Relaxed point defects in CdBe2Se3 (Fdd2)

Each is one defect in a periodic cell, named by the atoms that it adds and removes. Nearby atoms may have rearranged, and its site needn't be the most stable one. Unless it was free, the lattice is the bulk crystal's, which may come from another functional.

One Se vacancy (Be24Cd12Se35, charge +2), relaxed in r2SCAN:
71
Lattice="0 0 -10.7676 0 11.6879 -5.3838 11.7255 0 -5.3838" pbc="T T T"
Cd 9.715 9.884 -18.874
Se 9.963 7.606 -17.493
Se 5.907 11.374 -17.351
Be 11.722 8.305 -16.568
Cd 7.745 7.717 -16.1
Se 8.037 1.899 -14.963
Se 3.693 9.785 -14.991
Se 11.514 9.779 -14.969
Se 0.215 9.868 -14.858
Se 11.517 1.686 -14.772
Se 8.009 9.945 -14.826
Se 7.641 5.526 -14.668
Se 3.876 6.172 -14.68
Cd 5.898 1.812 -13.465
Be 9.738 1.965 -13.484
Be 1.94 5.861 -13.496
Be 1.974 9.729 -13.527
Be 9.727 9.702 -13.515
Be 5.748 5.857 -13.443
Cd 5.796 9.869 -13.447
Be 9.183 5.751 -13.162
Se 9.985 3.937 -12.302
Se 2.226 3.967 -12.259
Se 9.536 7.728 -12.302
Se 1.781 7.791 -12.291
Se 5.644 4.07 -12.158
Se 6.043 7.615 -12.142
Se 9.752 0.315 -11.955
Se 1.99 11.374 -11.964
Se 9.81 11.357 -11.979
Cd 0.042 3.626 -11.016
Be 3.932 0.002 -10.802
Be 7.819 0.008 -10.767
Be 3.968 3.813 -10.772
Cd 11.671 7.626 -10.788
Be 7.786 7.843 -10.79
Be 7.819 11.677 -10.796
Cd 7.827 4.003 -10.744
Cd 3.873 7.719 -10.716
Se 4.16 1.907 -9.585
Se 7.593 9.765 -9.595
Se 7.612 1.771 -9.454
Se 4.148 9.95 -9.444
Se 4.025 5.531 -9.285
Se 11.704 5.528 -9.255
Se 7.891 6.165 -9.274
Cd 2.053 1.783 -8.099
Cd 9.793 1.834 -8.071
Be 5.89 1.987 -8.093
Be 5.965 5.856 -8.066
Be 9.8 5.858 -8.079
Be 5.876 9.701 -8.091
Cd 1.948 9.908 -8.115
Be 2.53 5.758 -7.762
Se 6.093 3.927 -6.878
Se 5.655 7.766 -6.88
Se 1.705 4.057 -6.834
Se 2.147 7.621 -6.816
Se 9.535 4.123 -6.719
Se 5.845 0.322 -6.579
Be 0.011 0.043 -5.407
Be 3.926 0.011 -5.389
Be 7.791 3.806 -5.38
Be 0.007 3.887 -5.39
Cd 3.942 3.999 -5.383
Be 3.888 7.863 -5.425
Be 0 11.635 -5.381
Se 0.219 1.948 -4.195
Se 3.698 1.773 -4.081
Be 1.983 1.995 -2.732
Se 1.926 0.326 -1.198

One Se vacancy (Be24Cd12Se35, charge -2), loosely relaxed in r2SCAN:
71
Lattice="0 0 -10.7676 0 11.6879 -5.3838 11.7255 0 -5.3838" pbc="T T T"
Cd 11.113 9.941 -18.979
Se 9.981 7.706 -17.617
Se 5.849 11.334 -17.34
Cd 7.821 7.651 -16.239
Be 11.652 7.773 -16.197
Be 7.814 11.631 -16.189
Be 3.833 11.651 -16.163
Se 8.026 1.903 -14.958
Se 11.454 9.732 -14.951
Se 11.489 1.497 -14.878
Se 3.463 9.761 -14.935
Se 7.934 9.876 -14.862
Se 7.78 5.537 -14.657
Se 11.717 6.08 -14.673
Se 3.909 6.155 -14.648
Be 9.785 1.877 -13.47
Be 1.85 5.847 -13.503
Be 5.848 5.857 -13.454
Be 9.658 9.632 -13.501
Cd 5.685 9.839 -13.505
Cd 5.919 1.807 -13.418
Be 9.772 5.852 -13.426
Be 1.78 9.666 -13.252
Se 2.128 3.921 -12.261
Se 9.993 3.88 -12.29
Se 1.766 7.694 -12.163
Se 9.589 7.752 -12.232
Se 5.623 4.079 -12.147
Se 6.083 7.623 -12.147
Se 9.646 11.414 -12.092
Se 9.743 0.19 -12.007
Se 2.019 11.387 -11.835
Be 11.616 11.421 -10.986
Be 3.885 3.855 -10.792
Cd 7.859 4.044 -10.786
Be 7.843 7.9 -10.772
Be 11.672 0.001 -10.747
Cd 0.011 3.849 -10.705
Cd 3.913 7.636 -10.719
Be 7.793 11.609 -10.737
Se 4.083 1.894 -9.583
Se 7.556 1.757 -9.525
Se 7.775 9.762 -9.488
Se 11.7 5.706 -9.38
Se 4.162 9.904 -9.425
Se 7.842 6.158 -9.264
Se 3.865 5.497 -9.225
Cd 1.938 1.739 -8.073
Be 5.856 1.948 -8.114
Cd 9.748 1.892 -8.128
Be 5.874 5.83 -8.075
Be 9.862 5.903 -8.087
Be 5.954 9.671 -8.145
Cd 1.903 9.768 -8.09
Be 1.9 5.826 -8.036
Se 6.085 3.892 -6.889
Se 5.611 7.746 -6.878
Se 1.719 4.015 -6.782
Se 9.573 4.105 -6.757
Se 2.044 7.552 -6.684
Se 5.814 0.285 -6.577
Be 7.836 3.848 -5.401
Be -0.001 3.941 -5.372
Cd 3.928 4.03 -5.404
Be 3.815 7.818 -5.424
Cd -0.001 8.958 -5.445
Be 3.939 0.014 -5.312
Se 0.197 1.954 -4.184
Se 3.72 1.803 -4.041
Be 1.952 2.001 -2.721
Se 1.913 0.296 -1.261

One Se vacancy (Be24Cd12Se35, charge +1, atomic moments summing to 0.4 μB), relaxed in r2SCAN:
71
Lattice="0 0 -10.7676 0 11.6879 -5.3838 11.7255 0 -5.3838" pbc="T T T"
Cd 9.719 9.882 -18.889
Se 9.955 7.606 -17.536
Se 5.913 11.366 -17.352
Be 11.722 8.155 -16.501
Be 11.724 0.038 -16.163
Be 3.928 11.687 -16.186
Cd 7.758 7.693 -16.122
Se 8.043 1.887 -14.974
Se 11.516 9.734 -14.979
Se 3.688 9.762 -15.004
Se 11.506 1.863 -14.922
Se 0.216 9.93 -14.868
Se 8.018 9.927 -14.838
Se 7.663 5.509 -14.676
Se 3.883 6.145 -14.682
Cd 5.902 1.803 -13.483
Be 9.805 1.958 -13.536
Be 1.946 5.796 -13.472
Be 5.762 5.835 -13.45
Be 1.961 9.721 -13.531
Be 9.74 9.683 -13.517
Cd 5.796 9.859 -13.459
Be 9.267 5.736 -13.221
Se 9.979 3.913 -12.292
Se 9.55 7.712 -12.307
Se 1.769 7.767 -12.311
Se 2.104 3.947 -12.197
Se 5.632 4.051 -12.166
Se 6.047 7.601 -12.151
Se 9.766 0.312 -11.978
Se 9.807 11.347 -11.988
Se 1.988 11.369 -11.976
Be 7.839 0.008 -10.767
Be 3.909 3.808 -10.823
Cd 7.815 3.972 -10.753
Cd 11.68 7.652 -10.762
Be 7.792 7.814 -10.799
Be 7.823 11.671 -10.807
Cd 3.862 7.695 -10.735
Cd 0.085 4.467 -10.418
Se 4.149 1.902 -9.59
Se 7.59 9.749 -9.609
Se 4.138 9.936 -9.453
Se 7.649 1.755 -9.427
Se 4.004 5.508 -9.3
Se 11.701 5.518 -9.272
Se 7.886 6.135 -9.281
Cd 1.966 1.762 -8.165
Be 5.89 1.974 -8.11
Be 5.949 5.833 -8.082
Be 9.789 5.803 -8.06
Be 5.872 9.691 -8.1
Cd 1.935 9.892 -8.098
Cd 9.848 1.88 -7.999
Be 2.397 5.726 -7.869
Se 6.112 3.912 -6.89
Se 5.649 7.749 -6.892
Se 1.733 4.016 -6.805
Se 2.134 7.587 -6.832
Se 5.835 0.311 -6.584
Se 9.658 4.116 -6.649
Be 0.011 0.013 -5.42
Be 3.911 0.014 -5.383
Be 7.848 3.808 -5.425
Be 0.011 3.864 -5.399
Cd 3.966 3.98 -5.39
Be 3.879 7.825 -5.44
Se 0.212 1.919 -4.201
Se 3.676 1.77 -4.062
Be 1.942 2.02 -2.695
Se 1.932 0.317 -1.207

One Se vacancy (Be24Cd12Se35, charge -1, atomic moments summing to 0.5 μB), loosely relaxed in r2SCAN:
71
Lattice="0 0 -10.7676 0 11.6879 -5.3838 11.7255 0 -5.3838" pbc="T T T"
Cd 10.875 9.924 -19.079
Se 9.993 7.722 -17.624
Se 5.851 11.339 -17.335
Cd 7.811 7.664 -16.239
Be 11.656 7.796 -16.19
Be 3.839 11.649 -16.153
Be 7.822 11.616 -16.191
Se 8.027 1.905 -14.958
Se 11.498 1.548 -14.863
Se 11.471 9.745 -14.948
Se 3.491 9.759 -14.919
Se 7.959 9.878 -14.851
Se 7.789 5.55 -14.664
Se 11.72 6.103 -14.669
Se 3.916 6.154 -14.654
Be 9.781 1.902 -13.475
Be 1.865 5.837 -13.522
Be 5.859 5.856 -13.453
Be 9.69 9.633 -13.498
Cd 5.72 9.839 -13.485
Cd 5.901 1.809 -13.434
Be 9.779 5.847 -13.434
Be 1.822 9.654 -13.299
Se 2.13 3.908 -12.274
Se 9.994 3.885 -12.286
Se 1.736 7.704 -12.203
Se 9.605 7.759 -12.225
Se 5.628 4.079 -12.145
Se 6.096 7.619 -12.141
Se 9.769 0.176 -12.042
Se 9.706 11.383 -12.047
Se 1.969 11.383 -11.892
Be 11.615 11.485 -10.893
Be 11.672 0.005 -10.756
Be 3.885 3.855 -10.795
Be 11.72 3.947 -10.764
Cd 7.853 4.037 -10.779
Cd 3.902 7.634 -10.757
Be 7.848 7.899 -10.762
Cd 0.018 3.892 -10.721
Cd 11.697 8.689 -10.672
Be 7.804 11.612 -10.724
Be 3.928 11.685 -10.731
Se 4.1 1.894 -9.588
Se 7.587 1.742 -9.524
Se 7.78 9.765 -9.47
Se 4.179 9.899 -9.459
Se 11.695 5.726 -9.385
Se 7.836 6.161 -9.268
Se 3.852 5.515 -9.235
Cd 1.965 1.79 -8.072
Cd 9.762 1.87 -8.094
Be 5.876 1.955 -8.122
Be 5.862 5.834 -8.075
Be 9.844 5.909 -8.099
Be 5.946 9.675 -8.127
Cd 1.941 9.785 -8.138
Be 1.888 5.851 -8.029
Se 6.084 3.898 -6.889
Se 5.602 7.749 -6.876
Se 1.722 4.045 -6.77
Se 9.574 4.112 -6.766
Se 2.031 7.611 -6.68
Se 5.829 0.294 -6.578
Be 7.84 3.855 -5.405
Cd 3.938 4.008 -5.389
Be 3.817 7.826 -5.413
Se 0.189 1.95 -4.188
Se 3.686 1.764 -4.046
Be 1.921 1.972 -2.714
Se 1.874 0.24 -1.218

One Se vacancy (Be24Cd12Se35, charge -3, atomic moments summing to 0.4 μB), loosely relaxed in r2SCAN:
71
Lattice="0 0 -10.7676 0 11.6879 -5.3838 11.7255 0 -5.3838" pbc="T T T"
Cd 11.153 9.985 -19.189
Se 10.015 7.742 -17.672
Se 5.863 11.339 -17.332
Cd 7.868 7.66 -16.27
Be 11.656 7.808 -16.223
Be 7.838 11.63 -16.191
Be 3.847 11.676 -16.171
Be 11.667 11.67 -16.168
Se 8.024 1.898 -14.961
Se 11.44 9.743 -14.998
Se 11.474 1.504 -14.901
Se 3.476 9.763 -14.947
Se 7.925 9.872 -14.86
Se 7.789 5.549 -14.664
Se 3.938 6.151 -14.627
Be 9.791 1.87 -13.477
Be 1.865 5.857 -13.494
Be 9.667 9.643 -13.518
Cd 5.677 9.831 -13.515
Cd 5.919 1.802 -13.418
Be 9.782 5.848 -13.435
Be 5.861 5.864 -13.435
Be 1.778 9.673 -13.247
Se 10 3.876 -12.29
Se 2.146 3.955 -12.259
Se 9.547 7.743 -12.251
Se 1.776 7.703 -12.168
Se 5.649 4.078 -12.138
Se 6.05 7.631 -12.121
Se 9.612 11.408 -12.092
Se 9.747 0.184 -12.028
Se 2.015 11.386 -11.834
Cd 11.708 8.937 -11.003
Be 11.558 11.341 -10.944
Be 3.903 3.855 -10.797
Cd 7.881 4.037 -10.772
Be 7.817 7.903 -10.766
Cd 0.043 3.866 -10.666
Cd 3.882 7.681 -10.672
Be 7.758 11.603 -10.747
Be 3.909 11.682 -10.662
Se 4.101 1.903 -9.566
Se 7.568 1.751 -9.508
Se 7.688 9.762 -9.497
Se 11.714 5.687 -9.376
Se 0.003 6.112 -9.284
Se 7.845 6.156 -9.266
Se 4.028 9.915 -9.33
Se 3.891 5.486 -9.237
Cd 1.923 1.713 -8.103
Be 5.859 1.946 -8.099
Cd 9.769 1.886 -8.114
Be 5.881 5.828 -8.073
Be 9.878 5.907 -8.085
Be 5.888 9.679 -8.148
Be 1.937 5.779 -8.041
Cd 1.712 9.781 -7.882
Se 6.104 3.893 -6.881
Se 5.632 7.74 -6.874
Se 1.718 3.97 -6.791
Se 9.598 4.109 -6.749
Se 2.121 7.437 -6.667
Se 5.788 0.268 -6.567
Be 7.857 3.848 -5.398
Be 0.013 3.917 -5.359
Cd 3.93 4.046 -5.413
Be 3.85 7.793 -5.416
Se 0.21 1.942 -4.173
Se 3.725 1.815 -4.049
Be 1.981 2.035 -2.703
Se 1.951 0.399 -1.206

One Cd vacancy (Be24Cd11Se36, charge -2), loosely relaxed in r2SCAN:
71
Lattice="0 0 -10.7676 0 11.6879 -5.3838 11.7255 0 -5.3838" pbc="T T T"
Cd 9.741 9.869 -18.845
Se 9.99 7.627 -17.543
Se 5.898 11.38 -17.35
Cd 7.79 7.643 -16.164
Be 11.709 0.076 -16.089
Be 11.712 7.754 -16.127
Se 8.032 1.91 -14.974
Se 11.481 1.93 -15.006
Se 3.686 9.76 -14.971
Se 11.505 9.765 -14.966
Se 0.213 9.927 -14.857
Se 8.031 9.914 -14.856
Se 7.798 5.526 -14.654
Se 3.94 6.143 -14.657
Be 9.863 1.983 -13.57
Cd 5.9 1.842 -13.484
Be 5.875 5.831 -13.464
Be 9.876 5.835 -13.539
Be 1.928 9.691 -13.48
Be 9.766 9.707 -13.483
Cd 5.823 9.854 -13.47
Be 1.94 5.753 -13.41
Se 10.01 3.921 -12.285
Se 1.725 7.756 -12.277
Se 9.562 7.758 -12.282
Se 2.047 3.921 -12.188
Se 5.637 4.073 -12.146
Se 6.071 7.607 -12.143
Se 9.764 0.331 -11.981
Se 1.974 11.404 -11.992
Se 9.796 11.388 -11.981
Be 3.829 3.852 -10.858
Be 3.898 0.013 -10.778
Be 7.844 0.017 -10.761
Cd 7.874 4.009 -10.8
Cd 3.843 7.649 -10.77
Cd 11.686 7.651 -10.763
Be 7.826 7.814 -10.799
Se 4.122 1.917 -9.576
Se 7.599 9.767 -9.589
Se 4.111 9.921 -9.467
Se 7.648 1.774 -9.437
Se 0.027 6.043 -9.365
Se 3.875 5.517 -9.28
Se 11.698 5.522 -9.277
Se 7.856 6.141 -9.268
Cd 1.862 1.846 -8.199
Be 5.88 1.994 -8.124
Be 1.863 5.83 -8.129
Be 5.858 5.828 -8.113
Be 5.851 9.702 -8.113
Cd 1.897 9.866 -8.062
Cd 9.843 1.977 -7.954
Be 9.784 5.771 -7.995
Se 6.116 3.927 -6.901
Se 5.641 7.76 -6.896
Se 1.743 4.064 -6.775
Se 2.157 7.598 -6.782
Se 5.831 0.312 -6.59
Se 9.757 4.128 -6.588
Be 7.924 3.873 -5.466
Be 0.002 0.007 -5.382
Be 3.89 0.017 -5.385
Be 7.836 0.007 -5.411
Be 0.019 3.841 -5.411
Cd 3.955 4.014 -5.418
Be 3.885 7.809 -5.418
Se 0.212 1.914 -4.177
Se 3.684 1.779 -4.075
Be 1.968 2.074 -2.663
Se 1.939 0.312 -1.198

One Cd vacancy (Be24Cd11Se36, charge -1, atomic moments summing to 0.7 μB), loosely relaxed in r2SCAN:
71
Lattice="0 0 -10.7676 0 11.6879 -5.3838 11.7255 0 -5.3838" pbc="T T T"
Cd 9.729 9.887 -18.855
Se 9.979 7.647 -17.544
Se 5.909 11.381 -17.348
Cd 7.773 7.655 -16.158
Be 11.71 7.794 -16.161
Be 11.702 0.066 -16.118
Se 8.026 1.905 -14.97
Se 11.488 1.924 -15.017
Se 3.68 9.749 -14.977
Se 11.508 9.767 -14.971
Se 0.208 9.941 -14.853
Se 8.031 9.922 -14.856
Se 3.92 6.145 -14.653
Se 7.782 5.527 -14.645
Be 9.843 1.996 -13.575
Cd 5.895 1.827 -13.481
Be 5.853 5.832 -13.456
Be 9.828 5.814 -13.539
Be 1.929 9.705 -13.486
Be 9.764 9.703 -13.493
Cd 5.815 9.853 -13.471
Be 1.93 5.777 -13.405
Se 10.003 3.918 -12.295
Se 9.573 7.749 -12.304
Se 1.733 7.767 -12.278
Se 2.089 3.921 -12.178
Se 5.633 4.063 -12.151
Se 6.088 7.605 -12.146
Se 9.77 0.341 -11.989
Se 1.972 11.412 -11.995
Se 9.785 11.374 -11.98
Be 3.91 -0.001 -10.78
Be 7.848 0.027 -10.756
Be 3.859 3.846 -10.816
Cd 7.866 4.008 -10.799
Cd 3.858 7.658 -10.775
Cd 11.681 7.662 -10.755
Be 7.835 7.799 -10.793
Be 7.824 11.681 -10.786
Se 4.132 1.908 -9.577
Se 7.598 9.749 -9.592
Se 4.112 9.922 -9.473
Se 7.656 1.787 -9.424
Se 0.016 6.075 -9.381
Se 3.889 5.524 -9.277
Se 11.703 5.517 -9.269
Se 7.873 6.124 -9.25
Cd 1.883 1.847 -8.199
Be 5.881 1.988 -8.117
Be 1.892 5.803 -8.141
Be 5.868 5.83 -8.1
Be 5.848 9.704 -8.113
Cd 1.905 9.87 -8.068
Cd 9.856 1.942 -7.959
Be 9.817 5.797 -7.977
Se 6.132 3.922 -6.9
Se 5.634 7.759 -6.9
Se 1.745 4.057 -6.779
Se 2.136 7.585 -6.806
Se 5.834 0.311 -6.587
Se 9.739 4.12 -6.56
Be 0.003 0.011 -5.39
Be 3.888 0.02 -5.384
Be 0.016 3.843 -5.417
Be 7.895 3.864 -5.43
Cd 3.961 4.015 -5.419
Be 3.873 7.804 -5.431
Se 0.216 1.922 -4.179
Se 3.68 1.787 -4.072
Be 1.957 2.055 -2.661
Se 1.941 0.313 -1.189

One Be vacancy (Be23Cd12Se36, charge -2), loosely relaxed in r2SCAN:
71
Lattice="0 0 -10.7676 0 11.6879 -5.3838 11.7255 0 -5.3838" pbc="T T T"
Cd 9.756 9.96 -18.747
Se 9.979 7.619 -17.535
Se 5.828 11.381 -17.353
Cd 7.792 7.697 -16.138
Be 11.678 7.832 -16.099
Se 8.021 1.946 -15.014
Se 3.695 9.739 -15.019
Se 11.433 9.704 -14.974
Se 11.495 1.752 -14.802
Se 0.226 9.94 -14.795
Se 8.008 9.942 -14.846
Se 7.789 5.536 -14.663
Se 3.938 6.153 -14.665
Cd 5.913 1.818 -13.485
Be 9.701 1.975 -13.473
Be 5.863 5.845 -13.45
Be 9.794 9.643 -13.517
Be 2.023 9.708 -13.472
Cd 5.8 9.867 -13.49
Be 9.776 5.822 -13.444
Be 1.948 5.862 -13.444
Se 2.188 3.946 -12.252
Se 10.001 3.935 -12.248
Se 9.535 7.74 -12.25
Se 1.725 7.75 -12.247
Se 5.656 4.069 -12.148
Se 6.057 7.619 -12.144
Se 9.572 0.4 -11.978
Se 2.156 11.288 -11.981
Se 9.818 11.366 -11.981
Be 3.866 0.002 -10.804
Be 7.762 0.039 -10.817
Be 3.922 3.844 -10.784
Cd 0.023 3.959 -10.774
Cd 7.87 3.996 -10.763
Cd 3.845 7.692 -10.752
Cd 11.695 7.734 -10.767
Be 7.8 7.838 -10.787
Be 3.966 11.65 -10.818
Be 7.863 11.685 -10.804
Be 0.002 -0.001 -10.747
Se 4.096 1.914 -9.561
Se 7.623 9.77 -9.569
Se 7.593 1.775 -9.432
Se 4.133 9.918 -9.429
Se 3.89 5.53 -9.273
Se 11.709 5.592 -9.268
Se 0.015 6.095 -9.27
Se 7.834 6.155 -9.276
Cd 9.901 1.788 -8.175
Cd 1.813 9.901 -8.184
Be 5.868 1.986 -8.103
Be 1.944 5.833 -8.061
Be 5.862 5.842 -8.091
Be 9.78 5.857 -8.062
Be 5.859 9.697 -8.101
Cd 1.957 1.726 -7.975
Se 6.068 3.937 -6.887
Se 5.657 7.749 -6.886
Se 1.738 4.068 -6.772
Se 9.556 4.058 -6.803
Se 2.162 7.632 -6.801
Se 5.901 0.304 -6.587
Be 7.833 3.865 -5.444
Cd 3.925 3.991 -5.378
Be 3.892 7.819 -5.446
Be 0.047 3.853 -5.33
Se 0.285 1.978 -4.203
Se 3.715 1.747 -4.083
Be 1.931 2.038 -2.751
Se 1.909 0.319 -1.214

One Be vacancy (Be23Cd12Se36, charge -1, atomic moments summing to 0.7 μB), relaxed in r2SCAN:
71
Lattice="0 0 -10.7676 0 11.6879 -5.3838 11.7255 0 -5.3838" pbc="T T T"
Cd 9.737 9.946 -18.768
Se 9.965 7.611 -17.553
Se 5.831 11.381 -17.352
Be 11.695 7.798 -16.197
Cd 7.781 7.685 -16.136
Se 8.033 1.933 -14.999
Se 3.696 9.747 -15.011
Se 11.483 9.627 -14.942
Se 8.007 9.941 -14.856
Se 11.5 1.754 -14.801
Se 0.22 9.944 -14.796
Se 7.788 5.531 -14.659
Se 3.936 6.15 -14.667
Cd 5.912 1.822 -13.48
Be 9.726 1.977 -13.466
Be 1.954 5.849 -13.465
Be 5.859 5.843 -13.451
Be 9.759 5.831 -13.452
Be 2.012 9.712 -13.479
Be 9.756 9.679 -13.513
Cd 5.804 9.867 -13.479
Se 9.998 3.935 -12.255
Se 1.737 7.745 -12.269
Se 9.541 7.753 -12.263
Se 2.184 3.946 -12.249
Se 6.063 7.617 -12.15
Se 5.648 4.068 -12.147
Se 9.6 0.373 -11.954
Se 2.134 11.291 -11.967
Se 9.817 11.372 -11.984
Be 0 0.003 -10.755
Be 3.873 0.004 -10.799
Be 7.759 0.038 -10.815
Be 3.919 3.847 -10.778
Cd 0.028 3.973 -10.772
Cd 7.858 3.999 -10.766
Cd 3.859 7.679 -10.757
Cd 11.682 7.729 -10.758
Be 7.797 7.843 -10.788
Be 3.96 11.654 -10.801
Be 7.853 11.685 -10.797
Se 4.096 1.912 -9.558
Se 7.615 9.772 -9.573
Se 7.59 1.775 -9.436
Se 4.137 9.909 -9.435
Se 3.889 5.532 -9.267
Se 11.707 5.582 -9.276
Se 0.015 6.126 -9.264
Se 7.839 6.155 -9.283
Cd 9.878 1.803 -8.161
Be 5.865 1.989 -8.099
Be 1.956 5.847 -8.066
Be 5.865 5.842 -8.088
Be 9.773 5.847 -8.079
Be 5.86 9.697 -8.097
Cd 1.879 9.901 -8.128
Cd 1.959 1.747 -7.983
Se 6.077 3.935 -6.888
Se 5.654 7.753 -6.888
Se 1.737 4.075 -6.773
Se 9.561 4.063 -6.787
Se 2.155 7.628 -6.782
Se 5.888 0.308 -6.582
Be 0.033 3.863 -5.359
Be 7.831 3.86 -5.433
Cd 3.937 3.993 -5.383
Be 3.897 7.823 -5.436
Se 0.268 1.991 -4.191
Se 3.71 1.75 -4.081
Be 1.937 2.038 -2.752
Se 1.909 0.33 -1.209

One interstitial Se atom (Be24Cd12Se37, charge -2), loosely relaxed in r2SCAN:
73
Lattice="0 0 -10.7676 0 11.6879 -5.3838 11.7255 0 -5.3838" pbc="T T T"
Cd 9.679 9.763 -18.863
Se 9.884 7.591 -17.448
Se 5.873 11.301 -17.398
Cd 11.619 4.082 -16.156
Be 7.86 11.549 -16.213
Be 3.855 11.616 -16.229
Be 11.7 0.028 -16.148
Be 3.839 7.8 -16.114
Be 11.654 7.88 -16.116
Cd 7.675 7.374 -15.943
Be 8.057 4.019 -15.571
Se 6.11 4.934 -15.452
Se 3.668 9.779 -14.946
Se 8.032 9.823 -14.853
Se 11.474 9.794 -14.92
Se 11.537 1.798 -14.841
Se 8.097 1.878 -14.781
Se 0.2 9.985 -14.8
Se 3.472 6.238 -14.567
Se 8.605 5.632 -14.231
Be 5.415 5.715 -13.574
Be 1.92 9.738 -13.459
Cd 5.858 1.846 -13.433
Be 9.873 1.94 -13.399
Be 1.722 5.9 -13.368
Be 9.749 9.723 -13.445
Cd 5.829 9.853 -13.45
Be 10.333 5.92 -13.187
Se 6.106 7.524 -12.3
Se 2.07 3.911 -12.235
Se 1.599 7.85 -12.205
Se 10.185 3.86 -12.101
Se 5.555 4.061 -12.096
Se 9.733 7.879 -12.119
Se 9.823 0.218 -11.97
Se 9.766 11.445 -11.964
Se 1.99 11.403 -11.937
Cd 3.884 7.685 -10.958
Cd 7.863 4.055 -10.876
Be 7.837 7.817 -10.875
Be 3.831 3.823 -10.794
Be 0.013 11.674 -10.746
Be 3.934 11.676 -10.747
Se 7.624 1.668 -9.676
Se 4.033 1.817 -9.706
Se 7.565 9.758 -9.621
Se 4.13 9.862 -9.51
Se 3.841 5.601 -9.398
Se 0.261 6.193 -9.252
Se 7.84 6.19 -9.346
Se 11.574 5.499 -9.177
Be 5.839 1.877 -8.418
Be 5.802 5.775 -8.277
Cd 2.007 1.855 -8.065
Cd 9.662 1.912 -8.082
Be 2.089 5.876 -8.067
Be 5.827 9.609 -8.104
Cd 1.933 9.827 -8.137
Be 9.655 5.84 -7.998
Se 6.029 3.763 -7.542
Se 5.63 7.696 -6.884
Se 2.168 7.643 -6.756
Se 1.782 4.099 -6.736
Se 9.37 4.082 -6.671
Se 5.849 0.342 -6.616
Cd 4.084 3.821 -5.684
Be 7.812 0.038 -5.37
Be 0.101 3.791 -5.274
Cd 0.085 7.672 -5.209
Se 3.669 1.737 -4.067
Se 0.195 1.876 -4.101
Be 1.951 1.97 -2.695
Se 1.889 0.254 -1.231

One interstitial Se atom (Be24Cd12Se37, charge -1, atomic moments summing to 0.7 μB), loosely relaxed in r2SCAN:
73
Lattice="0 0 -10.7676 0 11.6879 -5.3838 11.7255 0 -5.3838" pbc="T T T"
Cd 9.694 9.818 -18.893
Se 9.955 7.611 -17.545
Se 5.861 11.308 -17.382
Cd 11.632 4.073 -16.16
Be 3.856 11.631 -16.209
Be 7.816 11.585 -16.195
Be 11.709 0.03 -16.148
Cd 7.708 7.586 -16.133
Be 3.836 7.824 -16.13
Be 11.68 7.847 -16.134
Be 8.074 3.901 -15.843
Se 6.336 5.133 -15.247
Se 3.664 9.766 -14.946
Se 11.462 9.765 -14.939
Se 11.52 1.8 -14.835
Se 8.068 1.88 -14.845
Se 8.912 5.639 -14.756
Se 8.009 9.851 -14.832
Se 0.21 9.975 -14.819
Se 3.532 6.202 -14.582
Be 1.921 9.719 -13.463
Be 9.744 9.69 -13.452
Cd 5.87 1.835 -13.423
Be 9.832 1.947 -13.429
Be 5.423 5.773 -13.415
Be 1.732 5.856 -13.389
Cd 5.802 9.848 -13.444
Be 10.219 5.877 -13.15
Se 2.083 3.905 -12.237
Se 6.086 7.549 -12.234
Se 1.645 7.807 -12.225
Se 10.09 3.867 -12.126
Se 5.559 4.044 -12.062
Se 9.643 7.814 -12.148
Se 9.773 0.244 -11.965
Se 9.771 11.394 -11.958
Se 1.975 11.382 -11.945
Cd 3.862 7.676 -10.855
Be 3.828 3.804 -10.764
Cd 7.84 4.02 -10.786
Be 7.801 7.804 -10.816
Be 0 11.659 -10.767
Se 4.03 1.827 -9.651
Se 7.566 1.682 -9.601
Se 7.553 9.751 -9.606
Se 4.1 9.899 -9.496
Se 3.859 5.557 -9.341
Se 7.811 6.168 -9.298
Se 11.599 5.501 -9.227
Se 0.256 6.177 -9.213
Be 5.801 1.901 -8.299
Cd 9.722 1.78 -8.165
Be 5.804 5.755 -8.192
Be 5.801 9.636 -8.115
Cd 1.9 9.836 -8.117
Cd 1.98 1.852 -8.04
Be 2.091 5.847 -8.027
Be 9.689 5.825 -8.05
Se 5.997 3.771 -7.286
Se 5.59 7.714 -6.904
Se 9.459 3.985 -6.842
Se 1.793 4.084 -6.711
Se 2.155 7.637 -6.747
Se 5.831 0.32 -6.6
Cd 4.076 3.999 -5.461
Be 3.915 0.01 -5.372
Be 7.799 0.008 -5.388
Be 0.07 3.8 -5.322
Cd 0.029 7.683 -5.256
Se 0.224 1.867 -4.157
Se 3.69 1.775 -4.07
Be 1.958 1.976 -2.705
Se 1.894 0.275 -1.226
